Relaxed structures from a DFT study of an adlayer of SiF on Si-terminated tetragonal WSi2(112)

They can include metastable forms and reference structures, such as a clean host or a free molecule. Learned potentials proposed many of the starting structures, and made any amorphous part.

A slab (F13Si73W24), relaxed in rev-vdW-DF2 with the first 48 atoms held:
110
Lattice="12.8777 0 0 -3.2607 9.6582 0 0 0 25" pbc="T T F"
Si 3.079 3.092 6
Si 9.518 3.092 6
Si -0.154 6.311 6
Si 6.285 6.311 6
Si 3.051 9.531 6
Si 9.49 9.531 6
Si 5.51 2.3 6.67
Si 11.949 2.3 6.67
Si 2.276 5.519 6.67
Si 8.715 5.519 6.67
Si -0.957 8.739 6.67
Si 5.482 8.739 6.67
W 1.479 1.485 7.322
W 7.918 1.485 7.322
W 4.685 4.705 7.322
W 11.124 4.705 7.322
W 1.451 7.924 7.322
W 7.89 7.924 7.322
Si 3.887 0.671 7.973
Si 10.326 0.671 7.973
Si 0.654 3.89 7.973
Si 7.093 3.89 7.973
Si 3.86 7.109 7.973
Si 10.299 7.109 7.973
Si 3.085 3.098 8.643
Si 9.524 3.098 8.643
Si -0.148 6.317 8.643
Si 6.29 6.317 8.643
Si 3.057 9.537 8.643
Si 9.496 9.537 8.643
W 5.493 2.283 9.294
W 11.932 2.283 9.294
W 2.26 5.503 9.294
W 8.699 5.503 9.294
W -0.973 8.722 9.294
W 5.465 8.722 9.294
Si 1.462 1.468 9.946
Si 7.901 1.468 9.946
Si 4.668 4.688 9.946
Si 11.107 4.688 9.946
Si 1.435 7.907 9.946
Si 7.874 7.907 9.946
Si 3.893 0.676 10.616
Si 10.332 0.676 10.616
Si 0.66 3.896 10.616
Si 7.099 3.896 10.616
Si 3.866 7.115 10.616
Si 10.304 7.115 10.616
W 9.511 3.083 11.241
W -0.153 6.31 11.274
W 6.266 6.319 11.328
W 3.053 9.52 11.253
W 9.481 9.527 11.253
W 3.074 3.082 11.36
Si 5.492 2.267 11.937
Si 11.924 2.293 11.924
Si 2.283 5.483 11.938
Si 8.699 5.533 11.909
Si -0.951 8.726 11.937
Si 5.447 8.726 11.991
Si 1.485 1.445 12.633
Si 7.903 1.458 12.61
Si 1.498 7.942 12.569
Si 4.682 4.689 12.681
Si 11.066 4.663 12.667
Si 7.86 7.913 12.668
W 7.139 3.936 13.176
W 10.33 7.171 13.232
W 3.958 0.654 13.268
W 10.345 0.734 13.263
W 0.632 3.913 13.265
W 3.905 7.123 13.316
Si 9.429 3.07 13.748
Si 9.44 9.498 13.725
Si -0.255 6.22 13.804
Si 2.936 3.021 14.049
Si 6.329 6.261 13.979
Si 5.977 1.924 14.496
Si 2.086 5.693 14.501
Si 2.699 9.093 14.496
Si -0.526 2.003 14.65
Si 9.19 5.274 14.604
Si -0.656 8.402 14.669
Si 5.474 8.886 14.706
Si 2.8 1.036 15.541
Si 6.141 4.042 15.486
Si 9.95 1.682 15.742
Si -0.228 4.5 15.712
Si 9.644 7.96 15.665
Si 3.84 4.186 15.931
Si 4.009 6.561 15.88
Si 7.265 7.825 15.872
Si 7.623 0.975 15.957
Si 0.577 0.629 16.247
Si 10.343 4.016 16.256
Si 0.327 6.893 16.313
Si 2.383 8.044 16.625
F 3.821 0.932 16.801
F 7.049 4.21 16.813
F 0.649 3.826 16.922
F 10.175 7.092 16.942
F 10.489 0.783 17.014
F 5.231 6.551 16.977
F 3.443 3.591 17.37
F 7.235 0.905 17.518
F 7.286 7.674 17.477
F 0.5 0.881 17.831
F 10.099 4.258 17.826
F -0.159 6.868 17.859
F 2.318 8.598 18.126

A slab (F13Si73W24), relaxed in rev-vdW-DF2 with the first 48 atoms held:
110
Lattice="12.8777 0 0 -3.2607 9.6582 0 0 0 25" pbc="T T F"
Si 3.079 3.092 6
Si 9.518 3.092 6
Si -0.154 6.311 6
Si 6.285 6.311 6
Si 3.051 9.531 6
Si 9.49 9.531 6
Si 5.51 2.3 6.67
Si 11.949 2.3 6.67
Si 2.276 5.519 6.67
Si 8.715 5.519 6.67
Si -0.957 8.739 6.67
Si 5.482 8.739 6.67
W 1.479 1.485 7.322
W 7.918 1.485 7.322
W 4.685 4.705 7.322
W 11.124 4.705 7.322
W 1.451 7.924 7.322
W 7.89 7.924 7.322
Si 3.887 0.671 7.973
Si 10.326 0.671 7.973
Si 0.654 3.89 7.973
Si 7.093 3.89 7.973
Si 3.86 7.109 7.973
Si 10.299 7.109 7.973
Si 3.085 3.098 8.643
Si 9.524 3.098 8.643
Si -0.148 6.317 8.643
Si 6.29 6.317 8.643
Si 3.057 9.537 8.643
Si 9.496 9.537 8.643
W 5.493 2.283 9.294
W 11.932 2.283 9.294
W 2.26 5.503 9.294
W 8.699 5.503 9.294
W -0.973 8.722 9.294
W 5.465 8.722 9.294
Si 1.462 1.468 9.946
Si 7.901 1.468 9.946
Si 4.668 4.688 9.946
Si 11.107 4.688 9.946
Si 1.435 7.907 9.946
Si 7.874 7.907 9.946
Si 3.893 0.676 10.616
Si 10.332 0.676 10.616
Si 0.66 3.896 10.616
Si 7.099 3.896 10.616
Si 3.866 7.115 10.616
Si 10.304 7.115 10.616
W 3.073 3.093 11.31
W 9.508 3.07 11.252
W -0.151 6.316 11.297
W 6.281 6.302 11.338
W 3.063 9.522 11.267
W 9.484 9.541 11.278
Si 5.498 2.281 11.936
Si 11.881 2.337 11.86
Si 2.264 5.502 11.933
Si 8.699 5.491 11.95
Si -1.006 8.711 11.943
Si 5.486 8.716 11.948
Si 1.575 1.411 12.507
Si 11.093 4.648 12.645
Si 4.651 4.67 12.64
Si 1.42 7.934 12.611
Si 7.966 7.942 12.592
Si 7.937 1.462 12.729
W 3.919 0.688 13.199
W 0.67 3.923 13.173
W 7.136 3.88 13.234
W 10.349 7.098 13.229
W 10.341 0.657 13.31
W 3.847 7.149 13.258
Si 9.531 3.106 13.831
Si 3.003 9.479 13.788
Si -0.227 6.16 13.924
Si -0.213 1.524 13.988
Si 2.918 3.025 14.026
Si 6.093 6.164 14.016
Si 8.664 5.501 14.58
Si 2.238 5.617 14.567
Si 5.733 8.535 14.631
Si -0.824 8.614 14.556
Si 5.833 1.965 14.651
Si 9.049 8.752 14.802
Si 2.703 1.157 15.49
Si 5.985 4.25 15.54
Si 10.746 5.596 15.537
Si -0.308 3.967 15.568
Si 3.065 7.878 15.679
Si 10.054 1.403 15.847
Si 7.531 7.193 15.813
Si 3.683 4.342 15.913
Si 0.748 7.441 15.869
F 9.093 2.713 16.301
Si 0.654 0.357 16.39
Si 6.508 0.569 16.494
F 0.741 4.58 16.695
F 3.69 1.043 16.78
Si 5.431 9.469 16.801
Si 12.024 2.069 16.856
F 6.816 4.188 16.921
F 10.657 6.522 16.869
F 3.739 7.069 16.95
F 3.331 3.833 17.392
F 7.241 6.896 17.365
F 0.375 7.105 17.391
F -2.155 9.283 17.761
F 5.922 0.747 17.985
F 5.61 8.842 18.263
F 11.834 2.444 18.414

A slab (F14Si74W24), relaxed in rev-vdW-DF2 with the first 48 atoms held:
112
Lattice="12.8777 0 0 -3.2607 9.6582 0 0 0 25" pbc="T T F"
Si 3.079 3.092 6
Si 9.518 3.092 6
Si -0.154 6.311 6
Si 6.285 6.311 6
Si 3.051 9.531 6
Si 9.49 9.531 6
Si 5.51 2.3 6.67
Si 11.949 2.3 6.67
Si 2.276 5.519 6.67
Si 8.715 5.519 6.67
Si -0.957 8.739 6.67
Si 5.482 8.739 6.67
W 1.479 1.485 7.322
W 7.918 1.485 7.322
W 4.685 4.705 7.322
W 11.124 4.705 7.322
W 1.451 7.924 7.322
W 7.89 7.924 7.322
Si 3.887 0.671 7.973
Si 10.326 0.671 7.973
Si 0.654 3.89 7.973
Si 7.093 3.89 7.973
Si 3.86 7.109 7.973
Si 10.299 7.109 7.973
Si 3.085 3.098 8.643
Si 9.524 3.098 8.643
Si -0.148 6.317 8.643
Si 6.29 6.317 8.643
Si 3.057 9.537 8.643
Si 9.496 9.537 8.643
W 5.493 2.283 9.294
W 11.932 2.283 9.294
W 2.26 5.503 9.294
W 8.699 5.503 9.294
W -0.973 8.722 9.294
W 5.465 8.722 9.294
Si 1.462 1.468 9.946
Si 7.901 1.468 9.946
Si 4.668 4.688 9.946
Si 11.107 4.688 9.946
Si 1.435 7.907 9.946
Si 7.874 7.907 9.946
Si 3.893 0.676 10.616
Si 10.332 0.676 10.616
Si 0.66 3.896 10.616
Si 7.099 3.896 10.616
Si 3.866 7.115 10.616
Si 10.304 7.115 10.616
W 3.076 3.071 11.246
W 9.527 3.062 11.284
W -0.14 6.313 11.32
W 6.273 6.314 11.309
W 3.051 9.539 11.311
W 9.457 9.542 11.299
Si 5.48 2.312 11.93
Si 11.933 2.276 11.925
Si 8.703 5.513 11.899
Si -0.972 8.746 11.943
Si 2.262 5.492 11.952
Si 5.482 8.704 11.966
Si 7.88 1.49 12.623
Si 11.105 4.663 12.606
Si 1.451 7.913 12.571
Si 7.919 7.876 12.588
Si 1.454 1.464 12.695
Si 4.652 4.669 12.68
W 10.339 7.115 13.136
W 0.664 3.909 13.202
W 7.154 3.93 13.186
W 3.862 7.106 13.208
W 3.885 0.743 13.299
W 10.359 0.679 13.431
Si 9.46 3.051 13.815
Si 3.037 3.162 13.789
Si 6.253 6.29 13.93
Si 9.503 9.349 13.908
Si 2.863 9.377 13.903
Si -0.339 6.181 13.971
Si 5.164 9.104 14.494
Si -0.442 1.964 14.586
Si 5.894 2.079 14.594
Si 9.108 5.328 14.558
Si -0.65 8.566 14.644
Si 2.423 5.552 14.743
Si 7.293 8.212 15.314
Si -0.48 4.223 15.497
Si 5.91 4.3 15.453
Si 4.345 7.262 15.748
Si 3.127 1.615 15.754
Si 9.558 1.618 15.875
Si 1.054 7.203 15.871
Si 3.661 3.999 16.139
Si 10.185 3.953 16.223
Si 9.134 7.055 16.202
Si 7.128 1.115 16.376
Si 0.818 1.207 16.435
Si -2 8.564 16.607
F 0.567 4.142 16.739
F 6.945 4.339 16.704
Si 2.772 8.644 16.765
F 5.215 6.449 16.859
F 6.811 8.518 16.863
F 3.953 0.861 16.977
F 10.445 1.236 17.189
F 0.298 6.641 17.194
F 3.557 4.234 17.733
F 8.674 6.531 17.656
F 10.154 4.244 17.802
F 0.507 1.749 17.918
F 7.063 1.767 17.856
F -1.39 8.442 18.091
F 2.521 8.53 18.348

A slab (F14Si74W24), relaxed in rev-vdW-DF2 with the first 48 atoms held:
112
Lattice="12.8777 0 0 -3.2607 9.6582 0 0 0 25" pbc="T T F"
Si 3.079 3.092 6
Si 9.518 3.092 6
Si -0.154 6.311 6
Si 6.285 6.311 6
Si 3.051 9.531 6
Si 9.49 9.531 6
Si 5.51 2.3 6.67
Si 11.949 2.3 6.67
Si 2.276 5.519 6.67
Si 8.715 5.519 6.67
Si -0.957 8.739 6.67
Si 5.482 8.739 6.67
W 1.479 1.485 7.322
W 7.918 1.485 7.322
W 4.685 4.705 7.322
W 11.124 4.705 7.322
W 1.451 7.924 7.322
W 7.89 7.924 7.322
Si 3.887 0.671 7.973
Si 10.326 0.671 7.973
Si 0.654 3.89 7.973
Si 7.093 3.89 7.973
Si 3.86 7.109 7.973
Si 10.299 7.109 7.973
Si 3.085 3.098 8.643
Si 9.524 3.098 8.643
Si -0.148 6.317 8.643
Si 6.29 6.317 8.643
Si 3.057 9.537 8.643
Si 9.496 9.537 8.643
W 5.493 2.283 9.294
W 11.932 2.283 9.294
W 2.26 5.503 9.294
W 8.699 5.503 9.294
W -0.973 8.722 9.294
W 5.465 8.722 9.294
Si 1.462 1.468 9.946
Si 7.901 1.468 9.946
Si 4.668 4.688 9.946
Si 11.107 4.688 9.946
Si 1.435 7.907 9.946
Si 7.874 7.907 9.946
Si 3.893 0.676 10.616
Si 10.332 0.676 10.616
Si 0.66 3.896 10.616
Si 7.099 3.896 10.616
Si 3.866 7.115 10.616
Si 10.304 7.115 10.616
W 3.069 3.076 11.244
W 9.514 3.079 11.25
W 6.272 6.309 11.336
W 3.05 9.524 11.304
W 9.487 9.523 11.303
W -0.161 6.321 11.351
Si 5.484 2.305 11.917
Si 11.941 2.295 11.931
Si 8.698 5.527 11.901
Si 2.276 5.506 11.954
Si -0.966 8.737 11.95
Si 5.488 8.716 11.991
Si 7.897 1.45 12.632
Si 1.494 1.475 12.63
Si 11.07 4.654 12.631
Si 1.456 7.935 12.607
Si 4.655 4.665 12.684
Si 7.877 7.904 12.683
W 0.668 3.923 13.198
W 7.139 3.923 13.183
W 3.877 7.107 13.234
W 10.311 7.133 13.245
W 3.911 0.745 13.279
W 10.386 0.712 13.262
Si 9.424 2.995 13.768
Si 3.038 3.161 13.78
Si 9.489 9.435 13.844
Si 2.957 9.374 13.883
Si -0.314 6.252 13.966
Si 6.253 6.283 14.001
Si 9.016 5.197 14.517
Si 5.981 2.015 14.556
Si -0.193 2.006 14.678
Si 2.38 5.487 14.739
Si -0.661 8.672 14.667
Si 5.549 9.287 14.929
Si 5.982 4.286 15.448
Si -0.589 4.359 15.45
Si 3.4 1.622 15.716
Si 10.449 1.735 15.671
Si 4.141 7.195 15.71
Si 9.503 7.412 15.747
Si 7.169 7.758 15.847
Si 1.001 7.195 15.862
Si 3.746 3.979 16.109
Si 7.225 0.905 16.221
Si 10.092 4.005 16.275
Si 1.136 1.502 16.564
F 0.463 4.245 16.694
F 6.951 4.362 16.749
Si 2.666 8.655 16.749
Si -1.922 8.902 16.739
F 4.862 6.333 16.892
F 4.117 0.83 17.005
F 10.696 0.804 16.999
F 9.783 6.371 17.032
F 0.234 6.705 17.203
F 6.981 7.506 17.433
F 7.67 1.587 17.618
F 3.559 4.124 17.707
F 9.99 3.975 17.874
F 0.947 2.128 18.032
F -1.368 8.528 18.194
F 2.461 8.537 18.337

A slab (F14Si74W24), relaxed in rev-vdW-DF2 with the first 48 atoms held:
112
Lattice="12.8777 0 0 -3.2607 9.6582 0 0 0 25" pbc="T T F"
Si 3.079 3.092 6
Si 9.518 3.092 6
Si -0.154 6.311 6
Si 6.285 6.311 6
Si 3.051 9.531 6
Si 9.49 9.531 6
Si 5.51 2.3 6.67
Si 11.949 2.3 6.67
Si 2.276 5.519 6.67
Si 8.715 5.519 6.67
Si -0.957 8.739 6.67
Si 5.482 8.739 6.67
W 1.479 1.485 7.322
W 7.918 1.485 7.322
W 4.685 4.705 7.322
W 11.124 4.705 7.322
W 1.451 7.924 7.322
W 7.89 7.924 7.322
Si 3.887 0.671 7.973
Si 10.326 0.671 7.973
Si 0.654 3.89 7.973
Si 7.093 3.89 7.973
Si 3.86 7.109 7.973
Si 10.299 7.109 7.973
Si 3.085 3.098 8.643
Si 9.524 3.098 8.643
Si -0.148 6.317 8.643
Si 6.29 6.317 8.643
Si 3.057 9.537 8.643
Si 9.496 9.537 8.643
W 5.493 2.283 9.294
W 11.932 2.283 9.294
W 2.26 5.503 9.294
W 8.699 5.503 9.294
W -0.973 8.722 9.294
W 5.465 8.722 9.294
Si 1.462 1.468 9.946
Si 7.901 1.468 9.946
Si 4.668 4.688 9.946
Si 11.107 4.688 9.946
Si 1.435 7.907 9.946
Si 7.874 7.907 9.946
Si 3.893 0.676 10.616
Si 10.332 0.676 10.616
Si 0.66 3.896 10.616
Si 7.099 3.896 10.616
Si 3.866 7.115 10.616
Si 10.304 7.115 10.616
W 3.077 3.083 11.269
W 9.521 3.053 11.288
W -0.142 6.311 11.329
W 6.266 6.308 11.326
W 3.041 9.533 11.331
W 9.461 9.541 11.295
Si 5.473 2.304 11.947
Si 11.941 2.281 11.918
Si 2.263 5.496 11.938
Si 8.703 5.503 11.921
Si -0.977 8.742 11.948
Si 5.503 8.678 11.87
Si 1.44 7.905 12.518
Si 7.93 7.88 12.549
Si 7.854 1.555 12.572
Si 11.097 4.655 12.605
Si 1.453 1.473 12.68
Si 4.656 4.677 12.673
W 10.327 7.107 13.143
W 0.665 3.904 13.2
W 7.144 3.941 13.214
W 3.867 0.751 13.32
W 3.853 7.123 13.277
W 10.402 0.674 13.38
Si 9.458 3.077 13.815
Si 3.031 3.153 13.818
Si 6.247 6.289 13.935
Si 9.547 9.378 13.876
Si -0.368 6.167 13.987
Si 2.604 9.205 14.147
Si 4.974 9.367 14.183
Si -0.418 1.958 14.595
Si 5.886 2.041 14.61
Si 9.114 5.388 14.684
Si 2.316 5.49 14.668
Si -0.71 8.552 14.675
Si 7.322 8.234 15.051
Si -0.463 4.24 15.503
Si 5.955 4.25 15.482
Si 3.12 1.535 15.782
Si 9.731 1.561 15.798
Si 4.124 6.682 15.826
Si 1.016 7.159 15.852
Si 3.708 3.894 16.127
Si 7.26 0.986 16.239
Si 10.215 3.906 16.227
Si 8.938 7.123 16.313
F 6.183 8.402 16.276
Si 0.81 1.194 16.468
Si -2.091 8.539 16.639
F 0.599 4.15 16.735
Si 2.874 8.483 16.674
F 6.954 4.264 16.76
F 3.963 0.747 16.966
F 5.138 6.288 17.04
F 10.509 0.916 17.084
F 0.324 6.662 17.23
F 3.516 4.122 17.715
F 7.218 1.526 17.767
F 10.111 4.248 17.799
F 8.325 6.754 17.756
F 0.494 1.775 17.936
F -1.471 8.37 18.114
F 2.541 8.553 18.245

A slab (F14Si74W24), relaxed in rev-vdW-DF2 with the first 48 atoms held:
112
Lattice="12.8777 0 0 -3.2607 9.6582 0 0 0 25" pbc="T T F"
Si 3.079 3.092 6
Si 9.518 3.092 6
Si -0.154 6.311 6
Si 6.285 6.311 6
Si 3.051 9.531 6
Si 9.49 9.531 6
Si 5.51 2.3 6.67
Si 11.949 2.3 6.67
Si 2.276 5.519 6.67
Si 8.715 5.519 6.67
Si -0.957 8.739 6.67
Si 5.482 8.739 6.67
W 1.479 1.485 7.322
W 7.918 1.485 7.322
W 4.685 4.705 7.322
W 11.124 4.705 7.322
W 1.451 7.924 7.322
W 7.89 7.924 7.322
Si 3.887 0.671 7.973
Si 10.326 0.671 7.973
Si 0.654 3.89 7.973
Si 7.093 3.89 7.973
Si 3.86 7.109 7.973
Si 10.299 7.109 7.973
Si 3.085 3.098 8.643
Si 9.524 3.098 8.643
Si -0.148 6.317 8.643
Si 6.29 6.317 8.643
Si 3.057 9.537 8.643
Si 9.496 9.537 8.643
W 5.493 2.283 9.294
W 11.932 2.283 9.294
W 2.26 5.503 9.294
W 8.699 5.503 9.294
W -0.973 8.722 9.294
W 5.465 8.722 9.294
Si 1.462 1.468 9.946
Si 7.901 1.468 9.946
Si 4.668 4.688 9.946
Si 11.107 4.688 9.946
Si 1.435 7.907 9.946
Si 7.874 7.907 9.946
Si 3.893 0.676 10.616
Si 10.332 0.676 10.616
Si 0.66 3.896 10.616
Si 7.099 3.896 10.616
Si 3.866 7.115 10.616
Si 10.304 7.115 10.616
W 3.054 3.086 11.244
W 9.521 3.084 11.268
W -0.152 6.313 11.251
W 6.294 6.308 11.325
W 3.077 9.53 11.33
W 9.461 9.529 11.255
Si 2.247 5.524 11.915
Si 8.716 5.511 11.932
Si -0.944 8.725 11.925
Si 5.537 8.663 11.899
Si 11.92 2.293 11.965
Si 5.46 2.247 12.116
Si 7.87 1.604 12.504
Si 1.47 1.468 12.624
Si 4.688 4.653 12.638
Si 7.924 7.866 12.623
Si 11.095 4.673 12.718
Si 1.524 7.961 12.765
W 7.192 3.969 13.248
W 3.88 7.016 13.2
W 10.335 7.192 13.25
W 3.803 0.675 13.252
W 10.352 0.682 13.322
W 0.679 3.959 13.274
Si -0.173 6.292 13.736
Si 9.48 9.549 13.737
Si 3.079 3.024 13.75
Si 9.486 3.02 13.832
Si 4.314 9.378 13.91
Si 6.196 6.298 13.977
Si 2.669 5.204 14.6
Si 9.297 5.272 14.612
Si -0.214 2.071 14.661
Si -0.476 8.412 14.657
Si 5.56 0.538 15.003
Si 6.95 8.388 15.009
Si 6.888 2.386 15.254
Si 5.979 4.447 15.702
Si 3.945 7.42 15.7
Si -2.725 8.076 15.68
Si 3.112 1.517 15.801
Si 0.175 4.789 15.79
Si 10.612 1.821 15.879
F 8.278 7.945 16.077
Si 10.707 4.251 16.239
Si 0.897 0.731 16.311
Si 3.715 3.861 16.276
Si 0.404 7.125 16.545
Si 2.253 8.575 16.707
Si 5.436 8.974 16.716
Si 8.457 1.657 16.777
F 6.897 5.147 16.85
F 4.503 6.331 16.832
F 0.82 3.871 16.996
F 10.351 7.096 16.957
F 11.258 0.899 17.113
F 3.725 0.808 17.183
F 10.368 4.402 17.806
F 0.857 0.946 17.903
F 3.55 4.071 17.861
F -0.22 7.178 18.032
F 5.793 8.447 18.191
F 2.604 8.988 18.226
F 8.276 2.19 18.28
